Relaxed structures from a DFT study of these cases:
- Cl in place of one Al atom in the top plane of the Al/Co-terminated CoAl(110) surface
- Cl in place of one Al atom 2.1 Å below the Al/Co-terminated CoAl(110) surface
- Cl in place of one Al atom 4.1 Å below the Al/Co-terminated CoAl(110) surface

They can include metastable forms, forms that only their symmetry keeps from distorting, and reference structures, such as a clean host or a free molecule. Many lattices were held, and may come from another functional. Learned potentials proposed many of the starting structures, and made any amorphous part.

A slab (35 Al, 1 Cl and 36 Co atoms), relaxed in rev-vdW-DF2 with the first 24 atoms held:
72
Lattice="8.509 0 0 -2.8363 8.0223 0 0 0 23.5" pbc="T T F"
Al 0 0 5.5
Co 6.145 0.669 5.5
Al 3.782 1.337 5.5
Co 1.418 2.006 5.5
Al -0.945 2.674 5.5
Co 5.2 3.343 5.5
Al 2.836 4.011 5.5
Co 0.473 4.68 5.5
Al -1.891 5.348 5.5
Co 4.255 6.017 5.5
Al 1.891 6.685 5.5
Co -0.473 7.354 5.5
Co 4.255 0 7.506
Al 1.891 0.669 7.506
Co -0.473 1.337 7.506
Al 5.673 2.006 7.506
Co 3.309 2.674 7.506
Al 0.945 3.343 7.506
Co -1.418 4.011 7.506
Al 4.727 4.68 7.506
Co 2.364 5.348 7.506
Al 0 6.017 7.506
Co -2.364 6.685 7.506
Al 3.782 7.354 7.506
Co 6.147 0.668 9.514
Al 3.781 1.337 9.501
Co 1.416 2.006 9.508
Al -0.946 2.674 9.504
Co 5.199 3.343 9.514
Al 2.836 4.013 9.504
Co 0.471 4.68 9.509
Al 6.617 5.349 9.508
Co 4.254 6.017 9.519
Al 1.892 6.684 9.503
Co -0.473 7.352 9.508
Al 5.672 8.021 9.509
Al 1.888 0.665 11.519
Co -0.47 1.34 11.506
Al 5.674 2.006 11.527
Co 3.302 2.673 11.495
Al 0.945 3.345 11.521
Co -1.414 4.012 11.504
Al 4.733 4.671 11.537
Co 2.366 5.35 11.506
Al -0.001 6.016 11.522
Co -2.364 6.684 11.517
Al 3.781 7.365 11.538
Co 1.413 8.019 11.492
Al 8.498 0.011 13.545
Co 6.139 0.68 13.524
Al 3.798 1.338 13.491
Co 1.41 1.998 13.496
Al 7.553 2.675 13.529
Co 5.206 3.331 13.522
Al 2.85 4.014 13.52
Co 0.474 4.683 13.509
Al -1.886 5.335 13.543
Co 4.264 6.021 13.506
Al 1.893 6.689 13.518
Co -0.482 7.352 13.503
Co 4.224 0.027 15.403
Co 3.351 2.617 15.401
Co 2.413 5.387 15.449
Co -0.462 1.436 15.502
Co -1.333 3.97 15.507
Co -2.358 6.675 15.458
Al 1.853 0.671 15.61
Al 1.082 3.38 15.576
Al 4.759 4.649 15.588
Al 0.03 6.021 15.628
Al 3.79 7.406 15.589
Cl 6.88 2.449 17.095

A slab (35 Al, 1 Cl and 36 Co atoms), relaxed in rev-vdW-DF2 with the first 24 atoms held:
72
Lattice="8.509 0 0 -2.8363 8.0223 0 0 0 23.5" pbc="T T F"
Al 0 0 5.5
Co 6.145 0.669 5.5
Al 3.782 1.337 5.5
Co 1.418 2.006 5.5
Al -0.945 2.674 5.5
Co 5.2 3.343 5.5
Al 2.836 4.011 5.5
Co 0.473 4.68 5.5
Al -1.891 5.348 5.5
Co 4.255 6.017 5.5
Al 1.891 6.685 5.5
Co -0.473 7.354 5.5
Co 4.255 0 7.506
Al 1.891 0.669 7.506
Co -0.473 1.337 7.506
Al 5.673 2.006 7.506
Co 3.309 2.674 7.506
Al 0.945 3.343 7.506
Co -1.418 4.011 7.506
Al 4.727 4.68 7.506
Co 2.364 5.348 7.506
Al 0 6.017 7.506
Co -2.364 6.685 7.506
Al 3.782 7.354 7.506
Co 6.148 0.669 9.51
Al 3.781 1.338 9.503
Co 1.418 2.006 9.512
Al -0.944 2.676 9.503
Co 5.2 3.343 9.512
Al 2.836 4.011 9.507
Co 0.473 4.68 9.513
Al -1.891 5.349 9.506
Co 4.253 6.018 9.516
Al 1.891 6.683 9.504
Co -0.472 7.352 9.511
Al -2.834 8.021 9.505
Al 1.895 0.666 11.526
Co -0.46 1.341 11.5
Al 5.674 2.004 11.521
Co 3.304 2.673 11.506
Al 0.948 3.345 11.531
Co -1.413 4.013 11.504
Al 4.73 4.672 11.525
Co 2.36 5.346 11.515
Al -0.004 6.013 11.531
Co 6.144 6.684 11.511
Al 3.777 7.368 11.527
Co 1.412 8.017 11.494
Al -0.004 0.013 13.521
Co 6.143 0.675 13.514
Al 3.808 1.329 13.511
Co 1.446 2.013 13.524
Al 7.552 2.659 13.508
Co 5.2 3.346 13.488
Al 2.847 4.012 13.544
Co 0.461 4.668 13.537
Al 6.615 5.339 13.542
Co 4.251 6.029 13.483
Al 1.883 6.691 13.517
Co -0.485 7.35 13.513
Co -0.456 1.384 15.427
Co 3.418 2.617 15.448
Co 2.351 5.392 15.446
Co 6.124 6.711 15.442
Co 1.373 8.012 15.424
Co 7.066 3.907 15.451
Al 1.863 0.675 15.631
Al 1.017 3.348 15.629
Al 4.693 4.776 15.554
Al -0.036 5.994 15.638
Al 3.764 7.415 15.594
Cl 5.376 2.888 16.795

A slab (35 Al, 1 Cl and 36 Co atoms), relaxed in rev-vdW-DF2 with the first 24 atoms held:
72
Lattice="8.509 0 0 -2.8363 8.0223 0 0 0 23.5" pbc="T T F"
Al 0 0 5.5
Co 6.145 0.669 5.5
Al 3.782 1.337 5.5
Co 1.418 2.006 5.5
Al -0.945 2.674 5.5
Co 5.2 3.343 5.5
Al 2.836 4.011 5.5
Co 0.473 4.68 5.5
Al -1.891 5.348 5.5
Co 4.255 6.017 5.5
Al 1.891 6.685 5.5
Co -0.473 7.354 5.5
Co 4.255 0 7.506
Al 1.891 0.669 7.506
Co -0.473 1.337 7.506
Al 5.673 2.006 7.506
Co 3.309 2.674 7.506
Al 0.945 3.343 7.506
Co -1.418 4.011 7.506
Al 4.727 4.68 7.506
Co 2.364 5.348 7.506
Al 0 6.017 7.506
Co -2.364 6.685 7.506
Al 3.782 7.354 7.506
Co 6.149 0.67 9.517
Al 3.783 1.341 9.502
Co 1.413 1.998 9.5
Al -0.946 2.674 9.511
Co 5.208 3.345 9.513
Al 2.838 4.012 9.505
Co 0.464 4.683 9.499
Al 6.615 5.348 9.514
Co 4.262 6.019 9.512
Al 1.895 6.683 9.502
Co -0.472 7.353 9.512
Al -2.836 8.021 9.513
Co 4.258 0.001 11.489
Al 1.894 0.668 11.526
Co -0.466 1.341 11.531
Al 5.677 2.012 11.536
Co 3.318 2.651 11.474
Al 0.955 3.347 11.485
Co -1.412 4.017 11.527
Co 2.357 5.372 11.474
Al 0.004 6.018 11.527
Co -2.36 6.681 11.523
Al 3.788 7.353 11.535
Al 4.702 4.669 11.551
Co 6.163 0.677 13.527
Al 3.812 1.296 13.501
Co 1.442 2.025 13.511
Co 5.205 3.33 13.539
Co 0.505 4.682 13.514
Co 4.249 6.028 13.534
Al 1.891 6.737 13.502
Co -0.479 7.35 13.522
Al 5.673 8.016 13.546
Al -0.949 2.685 13.56
Al 6.612 5.339 13.557
Cl 2.552 3.91 13.984
Co 8.027 1.331 15.468
Co 3.313 2.612 15.455
Co -1.412 4.011 15.488
Co 2.326 5.397 15.454
Co -2.365 6.689 15.471
Co 1.408 8.02 15.472
Al 1.871 0.654 15.697
Al 5.675 2.007 15.685
Al -0.026 6.021 15.7
Al 3.782 7.351 15.686
Al 4.781 4.699 15.757
Al 0.843 3.296 15.987

A slab (35 Al, 1 Cl and 36 Co atoms), relaxed in rev-vdW-DF2 with the first 24 atoms held:
72
Lattice="8.509 0 0 -2.8363 8.0223 0 0 0 23.5" pbc="T T F"
Al 0 0 5.5
Co 6.145 0.669 5.5
Al 3.782 1.337 5.5
Co 1.418 2.006 5.5
Al -0.945 2.674 5.5
Co 5.2 3.343 5.5
Al 2.836 4.011 5.5
Co 0.473 4.68 5.5
Al -1.891 5.348 5.5
Co 4.255 6.017 5.5
Al 1.891 6.685 5.5
Co -0.473 7.354 5.5
Co 4.255 0 7.506
Al 1.891 0.669 7.506
Co -0.473 1.337 7.506
Al 5.673 2.006 7.506
Co 3.309 2.674 7.506
Al 0.945 3.343 7.506
Co -1.418 4.011 7.506
Al 4.727 4.68 7.506
Co 2.364 5.348 7.506
Al 0 6.017 7.506
Co -2.364 6.685 7.506
Al 3.782 7.354 7.506
Co 6.141 0.666 9.526
Al 3.781 1.339 9.513
Co 1.416 2.005 9.5
Al 7.558 2.674 9.513
Co 5.193 3.342 9.519
Al 2.836 4.009 9.513
Co 0.483 4.655 9.483
Al -1.873 5.354 9.533
Co 4.249 6.013 9.521
Al 1.893 6.685 9.47
Co -0.48 7.379 9.483
Al 5.669 8.019 9.514
Al 1.855 0.7 11.511
Co 8.017 1.332 11.525
Al 5.668 2.008 11.543
Co 3.311 2.674 11.531
Al 0.939 3.295 11.511
Co 7.071 3.984 11.53
Al 4.725 4.679 11.546
Co 2.338 5.354 11.533
Co 6.115 6.69 11.532
Al 3.789 7.353 11.549
Co 1.401 8.001 11.532
Cl 0.266 6.111 11.86
Co 6.158 0.685 13.536
Co 1.424 2.007 13.531
Co 5.196 3.332 13.536
Co 0.474 4.696 13.5
Co 4.26 6.015 13.544
Co -0.463 7.341 13.501
Al 0.003 0.004 13.554
Al 3.789 1.343 13.573
Al -0.939 2.678 13.553
Al 2.848 4.007 13.573
Al 6.57 5.326 13.573
Al 1.995 6.726 13.686
Co 4.258 0.031 15.518
Co -0.461 1.341 15.473
Co 3.321 2.678 15.492
Co -1.392 4.017 15.472
Co 2.385 5.324 15.516
Co -2.341 6.695 15.471
Al 1.897 0.676 15.696
Al 5.692 2.021 15.693
Al 0.954 3.339 15.696
Al 4.75 4.681 15.696
Al 0.023 6.025 15.714
Al 3.809 7.358 15.717
